Relaxed surfaces of MgV2O6 (Pbcn)

Miller indices refer to the conventional cell with roughly a = 13.6 Å, b = 5.6 Å, c = 4.8 Å. A slab's termination, or an adsorbate's site, needn't be the most stable one. Unless it was free, the lattice is the bulk crystal's, which may come from another functional.

A (010) slab (8 Mg, 48 O and 16 V atoms), relaxed in r2SCAN:
72
Lattice="4.7998 0 0 0 13.5483 0 0 0 24.5977" pbc="T T F"
O 0.683 4.846 6.578
O 1.717 8.702 6.578
O 4.515 1.149 7.375
O 2.956 3.366 7.398
O 4.244 10.182 7.398
O 2.684 12.399 7.375
V 1.515 4.353 7.835
V 0.885 9.195 7.835
Mg 1.2 0 8.112
V 3.775 2.17 8.414
V 3.424 11.379 8.414
O 2.013 5.732 8.731
Mg 3.6 6.774 8.721
O 0.387 7.816 8.731
O 0.474 3.315 8.823
O 1.926 10.233 8.823
O 2.303 1.355 8.979
O 0.097 12.193 8.979
O 4.662 1.286 10.036
O 2.537 12.262 10.036
O 4.361 5.609 10.201
O 2.839 7.939 10.201
O 2.876 3.368 10.291
O 4.323 10.181 10.291
Mg 1.2 6.774 10.422
V 1.269 2.215 10.56
V 1.131 11.333 10.56
Mg 3.6 0 11.252
V 3.617 4.574 11.293
V 3.583 8.974 11.293
O 1.946 1.141 11.636
O 0.495 3.424 11.56
O 1.905 10.124 11.56
O 0.454 12.408 11.636
O 2.179 5.454 11.722
O 0.221 8.094 11.722
O 4.579 5.454 12.876
O 2.621 8.094 12.876
O 4.346 1.141 12.962
O 2.895 3.424 13.037
O 4.305 10.124 13.037
O 2.854 12.408 12.962
Mg 1.2 0 13.346
V 1.217 4.574 13.305
V 1.183 8.974 13.305
V 3.669 2.215 14.038
V 3.531 11.333 14.038
Mg 3.6 6.774 14.176
O 0.476 3.368 14.307
O 1.924 10.181 14.307
O 1.961 5.609 14.397
O 0.439 7.939 14.397
O 2.262 1.286 14.562
O 0.138 12.262 14.562
O 4.703 1.355 15.618
O 2.497 12.193 15.618
O 2.874 3.315 15.775
O 4.326 10.233 15.775
O 4.413 5.732 15.867
Mg 1.2 6.774 15.877
O 2.786 7.816 15.867
V 1.376 2.17 16.183
V 1.024 11.379 16.183
Mg 3.6 0 16.485
V 3.915 4.353 16.762
V 3.285 9.195 16.762
O 2.115 1.149 17.223
O 0.556 3.366 17.199
O 1.844 10.182 17.199
O 0.284 12.399 17.223
O 3.083 4.846 18.02
O 4.117 8.702 18.02

A (310) slab (12 Mg, 72 O and 24 V atoms), relaxed in r2SCAN:
108
Lattice="4.7998 0 0 0 21.5131 0 0 0 24.3761" pbc="T T F"
O 1.099 6.29 6.552
O 1.301 17.047 6.552
O 1.584 3.61 6.95
O 0.816 14.367 6.95
O 0.585 0.714 6.959
O 1.815 11.471 6.959
V 1.091 5.149 7.643
V 1.309 15.906 7.643
V 1.374 1.975 7.737
V 1.025 12.731 7.737
Mg 1.624 9.878 8.04
Mg 0.776 20.635 8.04
O 2.83 1.302 8.138
O 4.37 12.059 8.138
O 4.234 4.876 8.228
O 2.899 8.356 8.163
O 2.966 15.633 8.228
O 4.301 19.113 8.163
O 1.951 5.714 9.118
O 0.449 16.47 9.118
O 0.554 2.257 9.217
O 1.846 13.014 9.217
O 0.196 9.446 9.355
O 2.204 20.203 9.355
V 3.558 8.462 9.655
V 3.642 19.219 9.655
V 3.531 4.858 9.85
V 3.668 15.615 9.85
Mg 3.697 1.354 9.883
O 2.527 10.286 9.925
Mg 3.502 12.11 9.883
O 4.673 21.042 9.925
O 2.906 3.338 10.046
O 4.355 6.953 9.987
O 4.294 14.094 10.046
O 2.845 17.71 9.987
O 1.946 7.991 10.731
O 0.454 18.747 10.731
O 0.22 4.693 10.797
O 2.18 15.449 10.797
O 1.965 0.827 10.949
O 0.435 11.584 10.949
Mg 1.187 2.895 11.071
V 1.179 6.44 11.07
V 1.116 10.09 11.057
Mg 1.213 13.652 11.071
V 1.221 17.197 11.07
V 1.283 20.846 11.057
O 2.636 5.554 11.501
O 4.564 16.311 11.501
O 4.339 1.891 11.817
O 4.345 9.184 11.778
O 2.861 12.648 11.817
O 2.855 19.94 11.778
O 0.461 6.641 12.559
O 1.945 10.105 12.598
O 1.939 17.398 12.559
O 0.455 20.862 12.598
O 2.164 2.978 12.875
O 0.236 13.734 12.875
V 3.621 2.092 13.306
Mg 3.613 5.637 13.306
V 3.516 9.199 13.319
V 3.579 12.848 13.306
Mg 3.586 16.394 13.306
V 3.683 19.955 13.319
O 2.835 7.705 13.427
O 4.365 18.462 13.427
O 2.854 0.541 13.646
O 4.58 3.84 13.579
O 4.346 11.298 13.646
O 2.62 14.596 13.579
O 1.894 5.194 14.331
O 0.506 15.951 14.331
O 0.445 1.579 14.389
O 1.955 12.336 14.389
V 1.269 3.674 14.526
Mg 1.102 7.179 14.493
O 0.127 9.003 14.452
V 1.131 14.431 14.526
Mg 1.297 17.935 14.493
O 2.273 19.76 14.452
V 1.242 0.07 14.721
V 1.158 10.827 14.721
O 2.596 9.842 15.021
O 4.603 20.599 15.021
O 4.246 6.275 15.159
O 2.953 17.031 15.159
O 2.849 2.819 15.259
O 4.351 13.575 15.259
O 0.566 3.656 16.148
O 1.834 14.412 16.148
O 1.901 0.176 16.213
O 1.97 7.23 16.238
O 0.499 10.933 16.213
O 0.43 17.987 16.238
Mg 4.024 9.411 16.336
Mg 3.176 20.167 16.336
V 3.425 6.558 16.639
V 3.774 17.314 16.639
V 3.709 3.383 16.733
V 3.491 14.139 16.733
O 3.216 4.922 17.426
O 4.215 7.818 17.418
O 3.984 15.679 17.426
O 2.985 18.575 17.418
O 3.701 2.242 17.824
O 3.499 12.998 17.824

A (110) slab (8 Mg, 48 O and 16 V atoms), relaxed in r2SCAN:
72
Lattice="4.7998 0 0 0 14.6487 0 0 0 26.0512" pbc="T T F"
O 4.28 1.647 7.78
O 2.92 8.971 7.78
O 2.764 6.36 8.026
O 4.436 13.684 8.026
V 3.825 0.432 8.7
V 3.375 7.756 8.7
O 4.465 4.371 8.961
Mg 1.205 5.702 9.014
O 2.735 11.695 8.961
Mg 1.195 13.026 9.014
O 2.061 0.169 9.177
O 0.339 7.493 9.177
O 2.858 2.38 9.936
O 4.342 9.704 9.936
V 3.743 3.848 10.323
V 3.457 11.173 10.323
O 4.659 0.393 10.368
O 2.541 7.717 10.368
O 2.256 4.839 10.489
O 0.144 12.163 10.489
V 1.4 1.391 10.55
V 1 8.715 10.55
O 0.519 2.847 10.978
O 1.881 10.171 10.978
O 4.656 5.274 11.437
O 2.543 12.598 11.437
O 1.971 0.767 11.967
Mg 3.558 6.927 12.043
O 0.429 8.091 11.967
Mg 3.642 14.251 12.043
V 1.306 4.637 12.236
V 1.094 11.962 12.236
O 2.934 3.489 12.475
O 4.266 10.813 12.475
O 1.941 6.037 12.877
O 0.458 13.361 12.877
O 4.341 1.287 13.174
O 2.858 8.612 13.174
O 0.534 3.835 13.576
O 1.866 11.16 13.576
V 3.706 2.687 13.815
V 3.494 10.011 13.815
Mg 1.158 0.397 14.009
Mg 1.242 7.722 14.009
O 4.371 6.558 14.084
O 2.829 13.882 14.084
O 2.256 2.051 14.615
O 0.143 9.375 14.615
O 2.919 4.477 15.074
O 4.281 11.802 15.074
V 3.8 5.934 15.501
V 3.4 13.258 15.501
O 4.656 2.486 15.562
O 2.544 9.81 15.562
V 1.343 3.476 15.728
O 2.259 6.931 15.684
V 1.057 10.8 15.728
O 0.141 14.256 15.684
O 0.458 4.944 16.115
O 1.942 12.269 16.115
O 4.461 7.155 16.874
O 2.739 14.48 16.874
Mg 3.605 1.623 17.037
Mg 3.595 8.947 17.037
O 2.065 2.953 17.09
O 0.335 10.278 17.09
V 1.425 6.893 17.351
V 0.975 14.217 17.351
O 0.364 0.965 18.025
O 2.036 8.289 18.025
O 1.88 5.678 18.271
O 0.52 13.002 18.271

A (311) slab (16 Mg, 96 O and 32 V atoms), relaxed in r2SCAN:
144
Lattice="7.353 0 0 2.0465 17.3939 0 0 0 26.0301" pbc="T T F"
O 6.73 10.772 7.168
O 6.193 13.456 7.491
O 7.518 1.785 7.736
O 7.708 15.562 7.728
O 1.037 4.085 7.946
O 7.762 6.687 7.936
O 4.974 1.129 7.99
O 4.339 9.784 8.086
O 3.776 12.546 8.087
O 1.754 10.041 8.293
O 8.357 12.45 8.529
O 4.707 15.319 8.492
Mg 6.192 16.734 8.491
O 2.311 0.743 8.553
O 5.882 3.674 8.609
V 7.271 5.2 8.576
O 5.338 6.054 8.552
V 3.258 10.915 8.573
V 7.295 10.956 8.616
V 1.729 2.357 8.69
V 5.129 13.627 8.668
V 8.093 14.254 8.712
V 6.159 1.911 8.771
O 3.268 3.283 8.915
Mg 5.309 8.115 8.868
Mg 1.313 8.175 8.853
Mg 3.13 16.523 9.031
V 4.204 4.851 9.231
O 6.925 9.157 9.333
O 2.904 5.855 9.397
O 2.171 14.794 9.47
O 5.94 11.728 9.584
O 6.825 0.251 9.753
O 6.838 14.285 9.888
O 0.922 2.432 10.147
O 3.727 8.305 10.125
O 7.587 5.314 10.233
O 3.304 11.064 10.316
O 6.468 16.995 10.572
O 5.349 2.053 10.712
O 4.493 13.435 10.665
O 1.17 7.791 10.828
O 4.703 4.585 10.88
O 3.914 16.419 10.931
O 8.172 10.498 11.069
Mg 1.977 5.91 11.229
O 5.95 7.518 11.291
V 7.248 8.763 11.331
V 5.122 11.953 11.327
V 6.273 0.054 11.404
Mg 3.002 14.576 11.388
O 5.425 9.907 11.528
O 1.688 12.984 11.529
O 2.926 1.474 11.609
V 4.08 2.842 11.562
O 2.364 3.893 11.695
V 4.247 8.587 11.674
O 8.648 15.856 11.71
Mg 6.304 5.547 11.769
V 2.097 11.388 11.763
Mg 7.311 14.255 11.848
V 5.222 16.982 11.77
V 1.12 2.712 12.133
O 0.16 0.964 12.249
O 6.426 12.456 12.246
O 3.555 6.765 12.272
O 7.132 3.66 12.402
O 2.916 9.348 12.483
O 5.742 15.379 12.535
O 3.882 11.799 12.61
O 8.007 6.095 12.889
O 5.039 0.258 12.964
O 4.525 3.026 13.141
O 7.494 8.863 13.066
O 3.344 14.716 13.42
O 1.484 11.136 13.495
O 4.31 17.167 13.547
O 5.401 5.461 13.628
O 1.625 2.357 13.758
O 5.02 8.158 13.781
O 8.153 14.059 13.784
V 4.06 6.41 13.897
Mg 7.269 12.261 14.182
Mg 6.229 3.574 14.261
O 2.816 5.229 14.335
V 2.004 9.533 14.26
O 5.931 10.659 14.32
V 5.13 15.127 14.267
V 0.933 0.534 14.356
O 2.254 7.648 14.421
V 1.1 6.28 14.468
O 5.538 13.531 14.501
O 9.155 16.609 14.502
V 6.26 9.067 14.626
Mg 4.224 11.94 14.642
V 5.285 0.358 14.699
O 6.583 1.604 14.739
V 2.105 14.562 14.703
Mg 3.203 3.212 14.801
O 6.407 16.017 14.961
O 7.83 4.536 15.15
O 3.312 10.096 15.099
O 4.01 1.33 15.202
O 7.184 7.069 15.318
O 2.733 13.08 15.365
O 8.111 9.521 15.458
O 3.923 15.451 15.714
O 4.945 3.808 15.797
O 1.453 0.816 15.905
O 4.258 6.689 15.883
O 7.742 12.231 16.142
O 5.708 8.871 16.277
O 8.639 14.788 16.446
O 2.276 3.266 16.633
O 5.055 11.721 16.56
O 7.654 17.358 16.697
V 0.976 4.27 16.799
Mg 4.097 9.993 16.999
O 1.912 5.839 17.115
Mg 3.867 0.946 17.177
Mg 7.224 1.007 17.162
V 3.451 6.764 17.34
V 6.374 7.211 17.259
V 6.486 12.262 17.318
O 6.651 5.448 17.421
V 2.098 12.889 17.362
V 7.285 15.559 17.414
O 7.194 3.068 17.478
V 5.262 3.921 17.454
O 2.869 8.378 17.477
Mg 8.388 9.782 17.539
O 2.519 11.197 17.538
O 6.222 14.066 17.501
V 3.968 15.601 17.457
O 5.472 16.474 17.738
O 3.45 13.97 17.943
O 2.887 16.731 17.944
O 7.559 7.993 18.04
O 4.771 2.435 18.094
O 4.142 5.037 18.085
O 5.014 7.336 18.294
O 6.871 10.954 18.302
O 8.386 13.06 18.539
O 7.85 15.743 18.862
